Relaxed surfaces of Sr7Ru12O40 (C2/m)

Miller indices refer to the conventional cell with roughly a = 5.2 Å, b = 9.0 Å, c = 35.3 Å, beta = 85.9°. A slab's termination, or an adsorbate's site, needn't be the most stable one. Unless it was free, the lattice is the bulk crystal's, which may come from another functional.

A (001) slab (80 O, 24 Ru and 14 Sr atoms, net moment 4 μB), relaxed in r2SCAN:
118
Lattice="5.1933 0 0 0 9.043 0 0 0 49.5665" pbc="T T F"
O 4.245 2.845 7.942
O 4.896 4.006 7.872
O 1.649 7.38 7.939
O 2.3 8.541 7.873
Sr 5.142 0.05 8.872
Sr 2.546 4.565 8.874
O 4.141 7.373 10.449
O 1.833 0.044 10.527
O 4.153 1.701 10.515
O 1.544 2.851 10.451
O 4.43 4.564 10.526
O 1.557 6.222 10.511
Ru 2.516 1.545 11.539
Ru 5.117 3.053 11.534
Ru 5.113 6.067 11.536
Ru 2.52 7.574 11.532
O 3.141 0.036 12.588
O 0.916 1.783 12.609
O 3.507 2.84 12.59
O 0.545 4.558 12.588
O 3.513 6.303 12.606
O 0.91 7.361 12.589
Sr 5.123 0.043 14.161
Sr 2.527 4.566 14.161
O 1.903 0.045 15.74
O 4.149 1.758 15.74
O 1.553 2.855 15.742
O 4.5 4.567 15.739
O 1.552 6.28 15.74
O 4.15 7.376 15.742
Ru 2.533 1.55 16.794
Ru 5.129 3.062 16.794
Ru 5.129 6.071 16.794
Ru 2.533 7.584 16.794
O 3.161 0.045 17.848
O 0.917 1.759 17.847
O 3.514 2.852 17.848
O 0.564 4.567 17.848
O 3.514 6.281 17.847
O 0.917 7.374 17.848
Sr 5.135 0.045 19.426
Sr 2.538 4.568 19.426
O 1.915 0.046 21.004
O 4.161 1.759 21.005
O 1.564 2.854 21.005
O 4.511 4.568 21.004
O 1.561 6.282 21.005
O 4.158 7.375 21.005
Ru 2.545 1.551 22.058
Ru 5.141 3.063 22.058
Ru 5.139 6.073 22.059
Ru 2.542 7.584 22.059
O 3.172 0.046 23.113
O 0.929 1.761 23.112
O 3.526 2.853 23.112
O 0.575 4.568 23.112
O 3.522 6.281 23.112
O 0.926 7.376 23.112
Sr 5.145 0.051 24.691
Sr 2.549 4.564 24.691
O 1.925 0.047 26.269
O 4.165 1.763 26.271
O 1.568 2.853 26.271
O 4.522 4.569 26.269
O 1.579 6.281 26.269
O 4.175 7.378 26.268
Ru 2.55 1.553 27.326
Ru 5.146 3.063 27.326
Ru 5.155 6.073 27.32
Ru 2.558 7.586 27.32
O 3.183 0.048 28.377
O 0.932 1.757 28.378
O 3.528 2.858 28.378
O 0.586 4.568 28.377
O 3.541 6.286 28.376
O 0.944 7.373 28.376
Sr 5.155 0.031 29.956
Sr 2.559 4.586 29.956
O 1.936 0.051 31.533
O 4.201 1.755 31.533
O 1.604 2.864 31.533
O 4.532 4.567 31.535
O 1.563 6.29 31.536
O 4.16 7.369 31.536
Ru 2.581 1.551 32.579
Ru 5.177 3.068 32.58
Ru 5.144 6.077 32.597
Ru 2.547 7.583 32.595
O 3.191 0.045 33.642
O 0.973 1.777 33.642
O 3.569 2.841 33.643
O 0.596 4.573 33.644
O 3.52 6.269 33.641
O 0.924 7.393 33.639
Sr 5.163 0.107 35.214
Sr 2.568 4.51 35.226
O 1.61 6.279 36.744
O 4.225 7.373 36.742
O 1.934 0.067 36.792
O 4.163 1.788 36.828
O 1.563 2.842 36.839
O 4.539 4.544 36.813
Ru 0.003 6.053 37.799
Ru 2.608 7.595 37.768
Ru 2.554 1.569 37.897
Ru 5.146 3.051 37.924
O 3.257 0.024 38.842
O 0.647 4.589 38.89
O 3.581 6.308 38.854
O 1.02 7.329 38.91
O 0.924 1.714 38.96
O 3.54 2.838 38.951
Sr 5.132 8.92 40.465
Sr 2.115 5.595 40.676
O 4.605 5.174 41.539
O 5.005 6.44 41.456
O 2.783 0.107 41.621
O 2.067 8.032 41.58

A (11-3) slab (120 O, 36 Ru and 21 Sr atoms, net moment 4 μB), relaxed in r2SCAN with the first 65 atoms held:
177
Lattice="5.2141 0 0 -1.4666 38.5886 0 0 0 27.929" pbc="T T F"
O -0.462 31.647 11.668
O 3.582 4.501 11.822
O 0.17 29.277 11.819
O 4.214 2.131 11.971
O 0.943 15.955 11.991
O 1.572 13.571 12.12
O 0.659 20.246 12.127
O -0.807 25.71 12.089
O 1.775 37.148 12.243
O 0.605 10.002 12.396
Ru 3.766 30.159 12.429
Ru 2.596 3.013 12.582
Ru -0.042 14.454 12.74
Sr 1.171 27.146 12.734
O 2.148 31.206 12.668
O 0.978 4.059 12.821
O 0.208 23.131 12.792
Sr 0 0 12.888
Sr 2.577 11.443 13.042
O 3.539 15.458 12.984
Ru 3.789 24.135 13.036
O 2.77 34.53 12.955
O 1.599 7.383 13.108
Ru 1.152 35.576 13.194
Ru -0.019 8.429 13.347
O 3.143 28.587 13.38
O 1.972 1.44 13.533
O 3.088 18.342 13.649
O 4.554 12.878 13.687
O 2.176 25.018 13.656
O 2.804 22.634 13.785
O -0.466 36.458 13.805
O 3.577 9.311 13.957
O 0.166 34.088 13.954
O 4.209 6.941 14.107
O -0.806 30.516 14.226
O 4.249 18.073 14.258
O 3.237 3.37 14.379
Ru 1.189 23.528 14.409
O 0.591 14.826 14.545
Ru 3.762 34.97 14.565
Ru 2.591 7.823 14.718
Sr 3.786 20.497 14.743
O -0.436 24.564 14.653
O 2.144 36.016 14.804
O 0.188 27.897 14.938
Sr 1.166 31.957 14.871
Sr -0.005 4.81 15.024
O 0.973 8.871 14.957
O 4.232 0.751 15.09
O 1.598 12.204 15.242
Sr 2.59 16.27 15.151
Ru 3.784 28.944 15.177
Ru 2.614 1.798 15.33
O 0.57 21.942 15.35
Ru -0.028 13.24 15.486
O 3.138 33.398 15.516
O 2.126 18.695 15.636
O 1.968 6.251 15.669
O 2.166 29.826 15.787
O 0.996 2.68 15.94
O 2.798 27.456 15.938
O 1.628 0.309 16.09
O 3.571 14.134 16.11
O 4.199 11.75 16.239
O 4.474 5.589 7.538
O 2.729 30.89 7.487
O 0.37 32.817 7.451
O 1.832 16.958 7.615
O 1.591 3.643 7.66
O 4.163 15.055 7.822
O 1.402 27.429 7.794
O 0.204 0.11 7.937
O 2.783 11.519 8.074
Ru 1.4 31.737 8.232
Ru 0.265 4.523 8.368
Ru 2.825 15.938 8.502
O 2.898 25.14 8.644
Sr 3.728 28.92 8.705
Sr 2.594 1.694 8.91
O 0.181 36.337 8.884
O 4.225 9.169 9.041
Ru 1.313 26.176 8.982
Sr -0.057 13.123 9.072
Ru -1.357 37.467 9.139
O 0.48 30.413 9.234
Ru 2.687 10.303 9.288
O 4.528 3.237 9.389
O 1.882 14.653 9.531
O 0.281 24.653 9.456
O -0.395 27.021 9.697
O 2.832 35.95 9.68
O 1.661 8.79 9.835
O -0.54 19.821 9.771
O 2.121 38.307 9.806
O 0.955 11.147 9.953
O 0.753 19.619 9.963
O 1.86 32.285 9.997
O 0.7 5.115 10.127
Ru 3.881 25.474 10.204
O 3.235 16.537 10.26
Ru 1.203 36.764 10.403
Sr 0.419 22.122 10.479
O 3.01 22.565 10.53
O 2.252 26.591 10.514
Ru 0.033 9.61 10.555
O -0.415 37.909 10.672
O 3.63 10.758 10.818
O 2.794 29.693 10.806
Sr 3.746 33.797 10.829
O 1.62 2.529 10.966
Sr 2.569 6.645 10.984
O 4.196 13.97 11.123
O 3.167 23.811 11.133
Ru 1.158 30.749 11.065
Ru -0.011 3.6 11.216
Ru 2.551 15.031 11.356
O 0.544 35.184 11.392
O 4.587 8.031 11.549
Sr -0.432 18.007 11.526
O -0.666 20.447 12.106
O 3.31 18.435 16.227
O 1.815 23.922 16.191
O -0.848 35.381 16.366
O 3.199 8.25 16.519
Ru 1.176 28.351 16.544
Ru 0.005 1.206 16.698
Sr 3.798 25.315 16.784
O -0.454 29.429 16.787
O 3.591 2.287 16.938
Ru 2.574 12.644 16.862
Sr 1.173 36.763 16.905
O 2.814 21.197 16.979
O 0.114 32.727 17.026
Sr 0.038 9.64 17.055
O 0.942 13.7 17.068
O 4.162 5.593 17.176
Ru 1.189 22.354 17.204
Ru 3.665 33.836 17.346
Ru 2.501 6.701 17.497
O 0.282 17.111 17.497
O 0.462 26.822 17.611
O 1.596 16.484 17.724
O 3.035 38.273 17.77
O 0.3 20.815 17.868
O -0.409 23.214 17.931
O 1.794 11.238 18.039
O 2.079 34.66 17.954
O 0.914 7.525 18.104
O 2.753 32.309 18.122
O 1.588 5.175 18.278
Sr 1.813 18.907 18.329
O 1.846 28.676 18.377
O 0.679 1.533 18.53
Ru 3.772 21.72 18.481
Sr -0.312 14.982 18.647
Ru 1.016 33.042 18.613
O 3.197 13.119 18.665
O 2.239 22.882 18.668
Ru -0.149 5.907 18.762
O -0.239 17.486 18.805
Sr 3.806 30.233 18.874
O -0.487 34.156 18.909
Sr 2.637 3.091 19.023
O 3.562 7.025 19.06
Ru 0.898 27.38 19.375
Ru 4.942 0.241 19.531
O 0.602 31.592 19.574
O 4.646 4.457 19.723
Ru 2.002 12.122 19.731
O 3.584 20.58 19.75
O -0.438 28.22 20.101
O 0.74 13.24 20.161
O 1.917 26.299 20.17
O 3.608 1.085 20.258
O -0.73 37.738 20.325
O 2.782 11.166 20.874

A (11-3) slab (120 O, 36 Ru and 21 Sr atoms, net moment 2 μB), relaxed in r2SCAN with the first 66 atoms held:
177
Lattice="5.2141 0 0 -1.4666 38.5886 0 0 0 27.929" pbc="T T F"
O -0.462 31.647 11.668
O 3.582 4.501 11.822
O 0.17 29.277 11.819
O 4.214 2.131 11.971
O 0.943 15.955 11.991
O 1.572 13.571 12.12
O 0.659 20.246 12.127
O -0.807 25.71 12.089
O 1.775 37.148 12.243
O 0.605 10.002 12.396
Ru 3.766 30.159 12.429
Ru 2.596 3.013 12.582
Ru -0.042 14.454 12.74
Sr 1.171 27.146 12.734
O 2.148 31.206 12.668
O 0.978 4.059 12.821
O 0.208 23.131 12.792
Sr 0 0 12.888
Sr 2.577 11.443 13.042
O 3.539 15.458 12.984
Ru 3.789 24.135 13.036
O 2.77 34.53 12.955
O 1.599 7.383 13.108
Ru 1.152 35.576 13.194
Ru -0.019 8.429 13.347
O 3.143 28.587 13.38
O 1.972 1.44 13.533
O 3.088 18.342 13.649
O 4.554 12.878 13.687
O 2.176 25.018 13.656
O 2.804 22.634 13.785
O -0.466 36.458 13.805
O 3.577 9.311 13.957
O 0.166 34.088 13.954
O 4.209 6.941 14.107
O -0.806 30.516 14.226
O 4.249 18.073 14.258
O 3.237 3.37 14.379
Ru 1.189 23.528 14.409
O 0.591 14.826 14.545
Ru 3.762 34.97 14.565
Ru 2.591 7.823 14.718
Sr 3.786 20.497 14.743
O -0.436 24.564 14.653
O 2.144 36.016 14.804
O 0.188 27.897 14.938
Sr 1.166 31.957 14.871
Sr -0.005 4.81 15.024
O 0.973 8.871 14.957
O 4.232 0.751 15.09
O 1.598 12.204 15.242
Sr 2.59 16.27 15.151
Ru 3.784 28.944 15.177
Ru 2.614 1.798 15.33
O 0.57 21.942 15.35
Ru -0.028 13.24 15.486
O 3.138 33.398 15.516
O 2.126 18.695 15.636
O 1.968 6.251 15.669
O 2.166 29.826 15.787
O 0.996 2.68 15.94
O 2.798 27.456 15.938
O 1.628 0.309 16.09
O 3.571 14.134 16.11
O 4.199 11.75 16.239
O 3.287 18.425 16.246
O 0.375 32.812 7.443
O 2.732 30.885 7.487
O 1.82 16.972 7.622
O 4.158 15.078 7.82
O 1.406 27.431 7.795
O -1.146 38.578 7.865
O 2.82 11.59 8.088
Ru 1.402 31.733 8.231
Ru 2.817 15.952 8.505
O 3.516 5.851 8.566
O 2.901 25.143 8.643
Sr 3.727 28.914 8.705
O 0.261 36.296 8.873
Sr 2.444 1.507 9.048
O 4.262 9.247 9.021
Ru 1.315 26.176 8.983
Ru 4.748 4.813 9.076
Sr -0.071 13.132 9.061
Ru -1.301 37.407 9.126
O 0.479 30.412 9.233
O 4.576 2.941 9.299
Ru 2.711 10.364 9.298
O 1.88 14.66 9.531
O 0.284 24.654 9.455
O -0.391 27.022 9.699
O 2.89 35.904 9.68
O 1.686 8.847 9.806
O -0.552 19.824 9.778
O 2.204 38.271 9.791
O 0.987 11.198 9.982
O 0.742 19.621 9.964
O 1.859 32.283 9.995
O 0.992 5.141 10.093
Ru 3.884 25.474 10.204
O 3.229 16.544 10.266
Ru 1.259 36.728 10.399
Sr 0.416 22.117 10.48
O 3.009 22.567 10.529
O 2.254 26.592 10.515
Ru 0.06 9.648 10.552
O -0.342 37.938 10.617
O 3.656 10.795 10.828
O 2.794 29.692 10.806
Sr 3.754 33.77 10.855
O 1.637 2.538 10.965
Sr 2.627 6.73 10.98
O 4.196 13.978 11.12
O 3.169 23.811 11.133
Ru 1.158 30.748 11.064
Ru -0.02 3.588 11.164
Ru 2.55 15.031 11.356
O 0.551 35.181 11.381
O 4.631 8.051 11.526
Sr -0.433 18.003 11.531
O -0.666 20.45 12.11
O 1.818 23.926 16.19
O -0.849 35.326 16.366
O 3.226 8.241 16.51
Ru 1.178 28.357 16.543
Ru 0.011 1.171 16.695
Sr 3.81 25.315 16.788
O -0.455 29.424 16.793
Ru 2.574 12.641 16.861
O 3.573 2.178 16.994
O 2.82 21.199 16.978
Sr 1.1 36.706 17.049
Sr 0.045 9.613 17.076
O 0.943 13.702 17.067
O 0.116 32.6 17.079
O 4.223 5.504 17.239
Ru 1.195 22.356 17.204
Ru 3.712 33.749 17.355
Ru 2.612 6.644 17.493
O 0.27 17.123 17.501
O 0.474 26.837 17.63
O 3.153 38.119 17.579
O 1.581 16.491 17.728
O 0.308 20.818 17.872
O -0.401 23.22 17.938
O 2.796 32.198 17.941
O 1.79 11.238 18.039
O 1.685 5.107 18.06
O 2.087 34.542 18.094
O 0.978 7.475 18.206
Sr 1.81 18.903 18.346
O 1.858 28.717 18.37
Ru 3.78 21.722 18.477
O 0.488 1.427 18.55
Sr -0.318 14.98 18.642
Ru 1.06 33.031 18.611
O 3.194 13.119 18.665
O 2.247 22.891 18.662
Ru -0.03 5.958 18.768
O -0.254 17.492 18.809
Sr 3.812 30.249 18.869
O -0.474 34.172 18.871
Sr 2.236 3.036 19.011
O 3.64 7.08 19.014
Ru 4.472 0.082 19.427
Ru 0.922 27.419 19.388
O 1.508 37.75 19.353
Ru 1.997 12.124 19.73
O 3.583 20.596 19.756
O 0.948 31.794 19.81
O 0.023 4.783 20.015
O -0.406 28.286 20.11
O 3.734 1.485 20.184
O 0.734 13.243 20.157
O 1.943 26.354 20.199
O -1.193 37.874 20.476
O 2.779 11.174 20.875

A (112) slab (120 O, 36 Ru and 21 Sr atoms), relaxed in r2SCAN with the first 61 atoms held:
177
Lattice="5.2141 0 0 1.2441 35.9633 0 0 0 28.655" pbc="T T F"
O 3.261 15.7 12.116
O 5.853 28.046 12.12
O 1.019 5.021 12.449
Sr 3.882 26.494 12.416
Ru 1.276 34.535 12.385
O 4.872 35.607 12.38
O 2.01 13.612 12.528
O 1.904 24.948 12.709
Sr 5.246 12.066 12.821
O 2.894 33.54 12.788
O 4.255 2.953 12.856
Ru 2.637 4.026 12.852
O 3.274 10.515 13.117
O 5.867 22.86 13.12
Ru 1.281 29.368 13.388
O 4.877 30.44 13.384
O 2.009 8.448 13.528
Sr 3.869 21.329 13.45
O 2.268 35.818 13.452
Sr 5.251 6.898 13.824
Ru 2.642 14.939 13.796
O 1.026 16.029 13.795
O 3.171 18.935 13.787
O 2.899 28.372 13.792
O 5.504 33.75 13.86
Ru 3.886 34.823 13.855
O 3.278 5.348 14.121
O 4.267 13.95 14.189
O 4.332 19.063 14.441
Ru 1.286 24.199 14.387
O 4.887 25.278 14.39
O 2.014 3.281 14.532
O 2.273 30.651 14.456
Sr 5.256 1.731 14.828
Ru 2.65 9.77 14.797
O 1.032 10.843 14.792
O 2.919 23.236 14.762
O 3.622 16.19 14.894
O 5.509 28.583 14.864
Ru 3.891 29.656 14.859
O 3.283 0.181 15.124
O 4.268 8.775 15.2
O 2.209 20.363 15.215
O 1.654 14.148 15.266
Ru 5.255 15.227 15.269
O 2.274 25.476 15.467
O 3.263 34.078 15.535
Ru 2.655 4.603 15.8
O 1.037 5.676 15.796
Sr 1.29 32.528 15.832
O 3.642 11.054 15.864
O 3.37 20.491 15.869
O 5.515 23.397 15.86
Ru 3.899 24.487 15.86
O 4.532 30.978 16.128
O 4.273 3.608 16.203
Sr 2.673 18.097 16.206
O 1.664 8.986 16.272
Ru 5.26 10.058 16.267
O 0.674 16.566 16.536
O 3.267 28.911 16.539
O 0.808 2.562 7.392
O 3.591 27.581 7.521
O 3.688 4.446 7.874
O 4.947 13.155 7.924
O 2.308 34.919 7.89
O 5.374 33.007 8.179
Sr 1.504 25.89 8.334
Ru 5.001 3.437 8.407
O 4.522 24.551 8.444
Ru 3.737 33.868 8.443
Sr 2.778 11.453 8.738
O 0.633 10.074 8.845
O 3.432 22.023 8.882
Ru 3.738 28.434 9.02
O 2.155 29.544 8.987
O 4.914 35.156 9.106
O 4.725 7.557 9.325
Ru 5.076 13.996 9.431
O 3.501 15.128 9.399
Ru 1.338 34.028 9.369
O 5.431 27.435 9.506
O 2.779 32.669 9.48
Sr 2.697 6.083 9.572
O 0.905 18.311 9.637
O 0.729 4.464 9.682
Ru 4.006 23.454 9.735
O 1.553 13.012 9.932
O 4.752 29.78 9.878
O 4.55 2.499 9.998
O 2.315 24.455 9.978
Sr 2.01 20.523 10.146
Ru 5.313 9.002 10.164
O 5.637 22.431 10.187
O 0.867 15.325 10.307
O 2.764 27.589 10.346
O 3.627 10.023 10.357
Ru 1.168 28.832 10.405
O 1.925 18.089 10.474
Sr 2.663 0.914 10.582
O 1.732 7.998 10.622
O 1.997 35.267 10.712
O 4.098 13.154 10.753
Ru 2.514 14.41 10.82
O 5.778 33.313 11.038
O 4.831 24.509 11.141
Ru 5.248 3.747 11.39
O 3.62 4.837 11.391
O 4.241 19.603 11.431
O 2.909 22.508 11.426
Ru 1.333 23.6 11.44
O 0.972 10.103 11.524
Sr 3.909 31.646 11.485
O 1.883 30.121 11.701
O 1.648 2.732 11.802
O 4.292 8.182 11.839
Ru 2.684 9.174 11.841
Sr 5.16 17.245 11.788
O 5.423 19.841 12.051
O 1.001 0.447 16.811
O 3.646 5.898 16.848
Sr 1.282 27.364 16.775
Ru 3.853 35.42 16.812
O 4.64 14.457 16.928
O 5.565 34.493 17.129
Sr 2.652 12.955 17.178
O 4.626 25.73 17.176
O 1.673 3.79 17.261
Ru 5.261 4.883 17.26
O 3.21 23.763 17.514
O 0.778 11.29 17.594
Sr 1.494 21.997 17.567
Ru 4.009 30.187 17.84
O 2.418 31.433 17.898
O 3.56 0.636 18.029
O 4.566 9.341 17.956
O 1.239 19.436 17.98
Sr 2.668 7.73 18.061
Ru 5.306 15.733 18.241
O 3.669 16.952 18.28
O 2.911 34.573 18.298
O 4.549 20.882 18.363
O 5.643 29.245 18.367
Ru 6.438 35.596 18.488
O 0.76 6.136 18.638
O 1.704 14.818 18.61
O 4.971 31.585 18.721
O 2.474 26.338 18.767
Ru 3.929 24.978 18.862
O 4.568 4.181 18.976
O 5.604 23.883 18.97
Sr 2.603 2.554 19.083
O 3.693 11.72 19.119
O 1.751 19.847 19.151
Ru 1.443 30.592 19.224
O 0.57 1.08 19.323
Ru 5.333 10.588 19.278
O 3.027 29.484 19.265
O 0.94 16.957 19.415
O 5.127 21.232 19.502
O 4.192 14.918 19.608
O 1.548 9.262 19.691
Ru 2.743 16.078 19.734
Sr 4.673 18.827 19.766
Ru 1.551 25.092 19.764
O 5.901 34.526 19.807
Sr 3.75 33.139 19.923
O 5.103 25.945 20.061
Ru 0.306 5.216 20.237
Ru 2.521 10.768 20.197
O 2.958 24.02 20.322
O 1.079 11.914 20.398
O 4.152 10.026 20.737
O 1.572 31.449 20.722
O 1.615 4.206 20.775
O 3.047 17.218 21
O 4.509 6.116 21.24

A (110) slab (120 O, 36 Ru and 21 Sr atoms, net moment 0.3 μB), relaxed in r2SCAN with the first 69 atoms held:
177
Lattice="5.2141 0 0 1.2026 35.3548 0 0 0 29.2635" pbc="T T F"
O 5.473 20.719 12.057
O 2.233 22.831 12.196
O 1.641 6.46 12.257
Ru 3.858 21.775 12.329
O 3.618 8.564 12.379
Ru 5.228 12.779 12.439
O 5.467 25.99 12.389
O 2.231 28.094 12.51
O 1.639 11.723 12.572
O 3.613 13.835 12.711
Ru 3.849 27.03 12.652
O 5.463 31.244 12.708
O 2.227 33.348 12.831
O 4.255 1.142 13.028
Ru 3.845 32.284 12.972
O 1.019 3.246 13.151
Ru 2.637 2.182 13.292
O 4.251 6.396 13.348
O 5.758 16.651 13.43
O 1.015 8.501 13.47
Ru 2.633 7.436 13.612
O 4.241 11.647 13.665
Sr 1.241 19.053 13.702
O 0.994 13.716 13.815
O 3.239 20.618 13.765
Ru 2.627 12.691 13.937
O 4.49 22.743 13.889
Sr 1.254 24.313 13.991
O 1.704 16.612 14.095
O 3.225 25.889 14.093
O 4.491 27.993 14.211
Sr 1.249 29.568 14.312
O 3.221 31.143 14.412
O 4.486 33.247 14.531
Sr 1.244 34.821 14.632
O 2.014 1.041 14.732
O 3.278 3.145 14.851
Sr 5.251 4.72 14.952
O 2.009 6.295 15.052
O 3.274 8.399 15.171
O 4.796 17.676 15.168
Sr 5.246 9.975 15.272
Ru 3.872 21.597 15.327
O 2.01 11.545 15.375
O 5.505 20.572 15.449
O 3.261 13.67 15.498
Sr 5.259 15.235 15.562
O 2.259 22.641 15.599
Ru 3.867 26.852 15.652
O 0.742 17.637 15.834
O 5.485 25.787 15.793
O 2.249 27.891 15.915
Ru 3.862 32.106 15.971
O 5.48 31.042 16.113
O 2.244 33.145 16.235
Ru 2.655 2.004 16.291
O 4.273 0.94 16.433
O 1.037 3.044 16.555
Ru 2.65 7.258 16.611
O 2.887 20.453 16.552
O 4.861 22.564 16.691
O 4.268 6.194 16.753
Ru 1.272 21.508 16.825
O 1.032 8.297 16.875
Ru 2.642 12.513 16.934
O 2.881 25.724 16.884
O 4.859 27.827 17.006
O 4.267 11.457 17.068
O 1.026 13.568 17.207
O 2.037 26.995 7.006
O 1.99 32.149 7.338
O 4.838 23.314 7.435
O 0.881 1.932 7.724
O 4.868 28.652 7.927
O 4.422 8.439 8.154
Ru 1 27.59 8.192
O 4.84 33.85 8.249
O 4.579 13.278 8.357
Ru 5.912 22.396 8.356
O 3.705 3.682 8.505
Ru 6.18 32.782 8.518
O 1.603 6.592 8.677
Ru 5.029 2.622 8.838
O 1.865 14.178 9.003
Ru 0.275 7.59 9.147
O 1.552 11.597 9.192
O 5.858 20.729 9.196
O 3.487 17.006 9.252
Ru 0.607 13.043 9.441
O 2.038 23.159 9.418
O 5.781 26.279 9.493
Sr 3.952 24.608 9.662
O 1.913 28.284 9.694
O 5.752 31.491 9.843
Sr 3.858 29.839 9.95
O 4.511 16.519 9.964
O 1.902 33.5 9.996
O 4.551 1.365 10.175
O 0.713 3.378 10.316
Sr 4.574 18.982 10.339
Sr 3.83 35.083 10.251
Sr 2.642 5.003 10.474
O 4.582 6.628 10.495
O 0.757 8.642 10.644
O 4.718 11.911 10.811
Ru 1.279 21.879 10.766
Sr 2.772 10.303 10.89
O 2.921 20.845 10.901
O 0.63 14.024 11.081
O 4.875 22.918 11.129
Sr 2.495 15.614 11.155
Ru 1.246 27.133 11.166
O 1.568 17.949 11.32
O 2.872 26.051 11.291
O 4.825 28.188 11.433
Ru 1.237 32.379 11.49
O 2.86 31.295 11.62
O 4.815 33.438 11.745
Ru 5.243 2.274 11.815
O 1.653 1.187 11.944
O 2.786 18.011 11.974
O 3.609 3.328 12.057
Ru 5.243 7.529 12.135
Ru 1.256 26.759 17.129
O 2.891 30.96 17.206
O 3.714 16.277 17.289
O 4.847 33.101 17.319
Ru 1.256 32.013 17.448
O 1.684 0.849 17.519
O 3.639 2.993 17.644
Ru 5.263 1.909 17.774
O 1.675 6.1 17.831
O 4.932 16.339 17.944
O 3.628 8.237 17.973
Ru 5.253 7.155 18.097
O 1.625 11.369 18.134
Sr 4.004 18.674 18.108
O 5.87 20.264 18.182
O 3.579 13.443 18.363
Sr 3.727 23.984 18.374
Ru 5.22 12.409 18.498
O 1.782 22.377 18.453
O 5.743 25.646 18.62
O 1.918 27.659 18.768
Sr 3.858 29.284 18.789
Sr 1.926 15.305 18.924
O 5.786 30.91 18.947
Sr 3.872 34.559 19.013
O 1.948 32.922 19.089
O 4.598 0.788 19.268
Sr 2.642 4.449 19.314
O 1.989 17.769 19.3
O 0.748 2.797 19.421
O 4.587 6.003 19.569
Sr 2.547 9.68 19.601
O 0.719 8.009 19.77
O 4.462 11.129 19.846
Ru 5.893 21.245 19.822
O 3.013 17.282 20.012
O 0.642 13.559 20.068
O 4.948 22.691 20.071
Ru 1.011 26.698 20.116
O 4.635 20.11 20.26
Ru 1.47 31.666 20.426
O 4.897 27.696 20.586
Ru 0.319 1.506 20.745
O 2.795 30.605 20.758
Ru 0.588 11.892 20.907
O 1.921 21.01 20.907
O 1.66 0.438 21.014
Ru 0.285 6.697 21.071
O 2.077 25.848 21.11
O 1.631 5.636 21.336
O 5.619 32.356 21.539
O 1.662 10.974 21.828
O 4.51 2.138 21.925
O 4.463 7.293 22.257
